Relaxed crystal structures

Mg4ZrN4 (P-1), relaxed in r2SCAN+rVV10:
{"group": "P-1", "cell": {"a": 5.582, "b": 5.622, "c": 8.371, "alpha": 70.54, "beta": 81.16, "gamma": 67.43}, "sites": [["Mg", "2i", 0.2175, 0.335, 0.2818], ["Mg", "2i", 0.2403, 0.5531, 0.9279], ["Mg", "2i", 0.2439, 0.9941, 0.0812], ["Mg", "2i", 0.2563, 0.7363, 0.5002], ["Zr", "2i", 0.2317, 0.1088, 0.717], ["N", "2i", 0.0048, 0.0858, 0.3043], ["N", "2i", 0.0211, 0.3155, 0.883], ["N", "2i", 0.347, 0.339, 0.4939], ["N", "2i", 0.4958, 0.8006, 0.8995]]}

Zr3WN6 (Cmc21), relaxed in r2SCAN+rVV10:
{"group": "Cmc2_1", "cell": {"a": 8.572, "b": 10.892, "c": 5.312}, "sites": [["Zr", "4a", 0, 0.0953, 0], ["Zr", "8b", 0.1951, 0.4039, 0.0526], ["W", "4a", 0, 0.299, 0.5804], ["N", "4a", 0, 0.2867, 0.2259], ["N", "4a", 0, 0.4575, 0.7177], ["N", "8b", 0.1617, 0.019, 0.2769], ["N", "8b", 0.1635, 0.2305, 0.7533]]}

Zr3WN6 (Ia-3), relaxed in r2SCAN+rVV10:
{"group": "Ia-3", "cell": {"a": 9.975}, "sites": [["W", "8b", 0.25, 0.25, 0.25], ["Zr", "24d", 0.4579, 0, 0.25], ["N", "48e", 0.3847, 0.1659, 0.3788]]}

Zr3WN6 (Iba2), relaxed in r2SCAN+rVV10:
{"group": "Iba2", "cell": {"a": 10.009, "b": 9.999, "c": 10.036}, "sites": [["W", "8c", 0.2497, -0.0076, 0.261], ["Zr", "8c", 0.4576, 0.7482, 0.2413], ["Zr", "8c", 0.2524, 0.2103, 0.0045], ["Zr", "4a", 0, 0, 0.4597], ["Zr", "4b", 0, 0.5, 0.5449], ["N", "8c", 0.3825, 0.9231, 0.3772], ["N", "8c", 0.382, 0.1396, 0.1578], ["N", "8c", 0.1626, 0.1296, 0.3812], ["N", "8c", 0.1104, 0.0945, 0.1142], ["N", "8c", 0.1235, 0.867, 0.3279], ["N", "8c", 0.3304, 0.8743, 0.1154]]}

Zr2ON2 (Ibca), relaxed in r2SCAN+rVV10:
{"group": "Ibca", "cell": {"a": 10.141, "b": 10.079, "c": 10.137}, "sites": [["Zr", "8b", 0.25, 0.25, 0.25], ["Zr", "8c", 0.4685, 0, 0.25], ["Zr", "8d", 0.25, 0.4722, 0], ["Zr", "8e", 0, 0.25, 0.4585], ["O", "16f", 0.3968, 0.1585, 0.3772], ["N", "16f", 0.3776, 0.3915, 0.1502], ["N", "16f", 0.152, 0.3833, 0.3887]]}
